Relaxed structures: Fm-3m KF(100) on C2/c GdNbO4(110)

7 cells of KF(100) on 3 of GdNbO4(110), with [001] along [001]; the film is strained by +0.1% and −4.2% in the plane and +0.9% along its normal. The learned potential PET-MAD placed the film on the substrate, for up to three pairs of terminations. DFT then relaxed up to 6 Å on each side of the interface, with the rest of the substrate held and the rest of the film rigid, and the same atoms of each slab alone.

The interface (49 F, 24 Gd, 49 K, 24 Nb and 96 O atoms), relaxed in r2SCAN+rVV10:
242
Lattice="5.095 0 0 -1.9509 18.3415 0 0 0 50.4" pbc="T T F"
O 1.645 6.082 6.957
O -0.704 12.196 6.957
O 2.043 18.31 6.957
Gd 0.195 4.344 7.424
Gd 2.942 10.458 7.424
Gd 0.593 16.571 7.424
O 1.021 2.259 7.534
O 3.767 8.373 7.534
O 1.419 14.487 7.534
O 3.651 2.837 7.868
O 1.302 8.951 7.868
O -1.046 15.065 7.868
Nb 4.958 0.909 8.205
Nb 2.61 7.023 8.205
Nb 0.261 13.137 8.205
O 3.957 5.699 8.534
O 1.608 11.812 8.534
O -0.74 17.926 8.534
O 1.31 4.39 9.209
O -1.039 10.504 9.209
O 1.708 16.618 9.209
Nb 2.514 2.932 9.38
Nb 0.165 9.046 9.38
Nb 2.912 15.16 9.38
O 3.851 1.056 9.794
O 1.502 7.17 9.794
O -0.847 13.284 9.794
O 1.349 1.692 10.251
O 4.095 7.806 10.251
O 1.746 13.92 10.251
O 3.699 3.663 10.604
O 1.35 9.777 10.604
O -0.998 15.891 10.604
Gd -0.094 5.662 10.651
Gd 2.653 11.775 10.651
Gd 0.304 17.889 10.651
Gd 4.831 2.081 11.853
O 1.038 4.053 11.888
Gd 2.482 8.195 11.853
O 3.785 10.166 11.888
Gd 0.133 14.309 11.853
O 1.436 16.28 11.888
O 3.419 6.012 12.285
O 1.07 12.125 12.285
O -1.278 18.239 12.285
O 3.22 0.532 12.591
O 0.871 6.646 12.591
O 3.618 12.76 12.591
Nb 2.268 4.708 13.099
Nb -0.08 10.822 13.099
Nb 2.666 16.936 13.099
O 3.462 3.314 13.36
O 1.113 9.428 13.36
O -1.236 15.542 13.36
O 0.876 2.101 13.857
O 3.622 8.215 13.857
O 1.273 14.329 13.857
Nb 2.069 0.708 14.118
Nb -0.279 6.822 14.118
Nb 2.467 12.935 14.118
O 1.117 4.883 14.626
O 3.864 10.997 14.626
O 1.515 17.111 14.626
O 3.665 5.518 14.932
O 1.316 11.632 14.932
O -1.032 17.745 14.932
O 3.263 1.371 15.371
Gd 4.617 3.333 15.384
O 0.914 7.485 15.371
Gd 2.268 9.447 15.384
O -1.434 13.599 15.371
Gd -0.08 15.56 15.384
O 0.677 1.738 16.63
Gd 2.069 5.891 16.617
O 3.423 7.852 16.63
Gd -0.279 12.005 16.617
O 1.075 13.966 16.63
Gd 2.467 18.118 16.617
O 3.021 3.706 17.068
O 0.672 9.82 17.068
O -1.676 15.933 17.068
O 0.474 4.34 17.375
O 3.22 10.454 17.375
O 0.871 16.568 17.375
Nb 1.87 2.402 17.882
Nb -0.478 8.516 17.882
Nb 2.268 14.63 17.882
O 3.064 1.009 18.144
O 0.715 7.122 18.144
O 3.462 13.236 18.144
O 3.224 5.909 18.64
O 0.876 12.023 18.64
O -1.473 18.137 18.64
Nb 4.418 4.516 18.901
Nb 2.069 10.63 18.901
Nb -0.279 16.743 18.901
O 0.72 2.577 19.409
O 3.466 8.691 19.409
O 1.117 14.805 19.409
O 3.267 3.212 19.715
O 0.918 9.326 19.715
O -1.43 15.44 19.715
O 0.516 5.186 20.14
O 3.274 11.29 20.133
Gd 4.22 1.022 20.157
Gd 1.858 7.149 20.175
Gd -0.493 13.259 20.187
O 0.91 17.4 20.158
Gd 1.657 3.579 21.361
O 2.99 5.54 21.403
Gd -0.653 9.663 21.402
Gd 2.085 15.817 21.416
O -1.69 17.779 21.429
O 0.645 11.671 21.478
O 2.6 1.387 21.797
O 3.037 13.705 21.832
O 0.281 7.493 21.86
O 0.059 2.07 22.146
O 2.853 8.131 22.238
O 0.55 14.254 22.301
Nb 1.462 0.13 22.674
Nb 4.151 6.255 22.653
Nb 1.874 12.399 22.666
O 3.113 10.993 22.804
O 0.243 4.81 22.874
O 0.622 16.987 22.947
O 2.7 3.538 23.452
O 0.423 9.583 23.522
O 3.14 15.905 23.541
Nb 4.004 2.168 23.683
Nb 1.744 8.264 23.846
Nb -0.569 14.675 23.808
O 0.224 0.374 24.125
O 3.067 6.359 24.189
O 1.054 12.297 24.332
O 2.79 0.884 24.398
O 3.608 13.231 24.524
Gd 1.408 4.81 24.724
O 0.642 6.962 24.693
Gd -0.836 11.047 24.657
Gd 1.88 17.213 24.918
O -0.182 3.017 25.042
O 2.748 9.216 25.045
O 0.408 15.397 25.189
K 1.099 1.109 26.485
F 3.171 16.471 26.676
F 1.565 4.027 26.891
F -1.002 11.229 26.919
F 3.426 0.148 26.985
K -1.367 13.922 27.11
K 1.542 11.334 27.206
K 3.88 8.54 27.282
K 4.008 3.581 27.42
K 1.35 6.502 27.596
F 3.917 6.023 27.699
K 0.748 16.132 27.728
F 1.28 8.94 27.768
F 1.231 13.721 27.794
K 3.536 0.817 29.769
F 0.993 0.921 29.864
K -1.108 11.381 29.936
F 3.728 3.418 30.041
F -1.149 14.107 30.038
K 1.185 3.512 30.13
F 3.863 8.763 30.126
F 1.26 6.085 30.183
K 3.806 6.153 30.201
K 1.318 8.795 30.227
F 1.441 11.368 30.155
K 1.404 13.922 30.233
F 1.35 16.618 30.189
K -1.21 16.669 30.204
K 1.022 0.895 32.79
F 3.569 0.895 32.79
F 1.107 3.515 32.79
K 3.654 3.515 32.79
K 1.192 6.135 32.79
F 3.739 6.135 32.79
F 1.277 8.756 32.79
K 3.825 8.756 32.79
F -1.185 11.376 32.79
K 1.363 11.376 32.79
K -1.1 13.996 32.79
F 1.448 13.996 32.79
F -1.014 16.616 32.79
K 1.533 16.616 32.79
F 1.022 0.895 35.453
K 3.569 0.895 35.453
K 1.107 3.515 35.453
F 3.654 3.515 35.453
F 1.192 6.135 35.453
K 3.739 6.135 35.453
K 1.277 8.756 35.453
F 3.825 8.756 35.453
K -1.185 11.376 35.453
F 1.363 11.376 35.453
F -1.1 13.996 35.453
K 1.448 13.996 35.453
K -1.014 16.616 35.453
F 1.533 16.616 35.453
K 1.022 0.895 38.116
F 3.569 0.895 38.116
F 1.107 3.515 38.116
K 3.654 3.515 38.116
K 1.192 6.135 38.116
F 3.739 6.135 38.116
F 1.277 8.756 38.116
K 3.825 8.756 38.116
F -1.185 11.376 38.116
K 1.363 11.376 38.116
K -1.1 13.996 38.116
F 1.448 13.996 38.116
F -1.014 16.616 38.116
K 1.533 16.616 38.116
F 1.027 0.9 40.79
K 3.577 0.902 40.781
K 1.115 3.523 40.781
F 3.66 3.52 40.79
F 1.198 6.14 40.79
K 3.748 6.143 40.781
K 1.285 8.763 40.781
F 3.83 8.76 40.79
K -1.177 11.383 40.781
F 1.368 11.38 40.79
F -1.094 14.001 40.79
K 1.456 14.004 40.781
K -1.006 16.624 40.781
F 1.539 16.621 40.79
K 1.02 0.895 43.448
F 3.567 0.894 43.425
F 1.105 3.514 43.425
K 3.653 3.515 43.448
K 1.191 6.136 43.448
F 3.738 6.134 43.425
F 1.275 8.755 43.425
K 3.824 8.756 43.448
F -1.187 11.375 43.425
K 1.361 11.376 43.448
K -1.101 13.996 43.448
F 1.446 13.995 43.425
F -1.016 16.615 43.425
K 1.532 16.617 43.448

The strained slab of Fm-3m KF(100) alone (49 F and 49 K atoms), relaxed in r2SCAN+rVV10:
98
Lattice="5.095 0 0 -1.9509 18.3415 0 0 0 30.24" pbc="T T F"
K 1.015 0.905 7.121
F 1.096 3.525 7.142
K 3.645 3.529 7.12
K 1.183 6.149 7.125
F 3.73 6.147 7.148
F 1.274 8.766 7.148
K 3.824 8.768 7.123
F -1.192 11.387 7.146
K 1.357 11.389 7.125
K -1.104 14.009 7.119
F 1.441 14.01 7.144
F -1.024 16.627 7.147
K 1.524 16.632 7.13
F 3.561 0.907 7.151
F 1.016 0.907 9.79
K 3.568 0.909 9.804
K 1.097 3.523 9.795
F 3.643 3.527 9.787
F 1.185 6.143 9.79
K 3.733 6.142 9.8
K 1.277 8.763 9.802
F 3.823 8.765 9.791
K -1.189 11.386 9.8
F 1.356 11.385 9.792
F -1.106 14.005 9.788
K 1.442 14.004 9.803
K -1.016 16.627 9.8
F 1.53 16.627 9.796
K 1.023 0.903 12.462
F 3.571 0.903 12.462
F 1.108 3.523 12.462
K 3.656 3.523 12.462
K 1.194 6.143 12.462
F 3.741 6.143 12.462
F 1.279 8.763 12.462
K 3.826 8.763 12.462
F -1.183 11.383 12.462
K 1.364 11.383 12.462
K -1.098 14.004 12.462
F 1.449 14.004 12.462
F -1.013 16.624 12.462
K 1.534 16.624 12.462
F 1.023 0.903 15.126
K 3.571 0.903 15.126
K 1.108 3.523 15.126
F 3.656 3.523 15.126
F 1.194 6.143 15.126
K 3.741 6.143 15.126
K 1.279 8.763 15.126
F 3.826 8.763 15.126
K -1.183 11.383 15.126
F 1.364 11.383 15.126
F -1.098 14.004 15.126
K 1.449 14.004 15.126
K -1.013 16.624 15.126
F 1.534 16.624 15.126
K 1.023 0.903 17.789
F 3.571 0.903 17.789
F 1.108 3.523 17.789
K 3.656 3.523 17.789
K 1.194 6.143 17.789
F 3.741 6.143 17.789
F 1.279 8.763 17.789
K 3.826 8.763 17.789
F -1.183 11.383 17.789
K 1.364 11.383 17.789
K -1.098 14.004 17.789
F 1.449 14.004 17.789
F -1.013 16.624 17.789
K 1.534 16.624 17.789
F 1.029 0.907 20.462
K 3.579 0.91 20.454
K 1.116 3.53 20.454
F 3.661 3.527 20.462
F 1.199 6.148 20.462
K 3.749 6.151 20.454
K 1.287 8.771 20.454
F 3.832 8.768 20.462
K -1.175 11.391 20.454
F 1.37 11.388 20.462
F -1.093 14.008 20.462
K 1.457 14.011 20.454
K -1.005 16.631 20.454
F 1.54 16.628 20.462
K 1.022 0.903 23.121
F 3.569 0.902 23.098
F 1.106 3.522 23.098
K 3.655 3.523 23.121
K 1.192 6.144 23.121
F 3.739 6.142 23.098
F 1.277 8.762 23.098
K 3.825 8.764 23.121
F -1.185 11.383 23.098
K 1.363 11.384 23.121
K -1.099 14.004 23.121
F 1.447 14.003 23.098
F -1.015 16.623 23.098
K 1.533 16.624 23.121
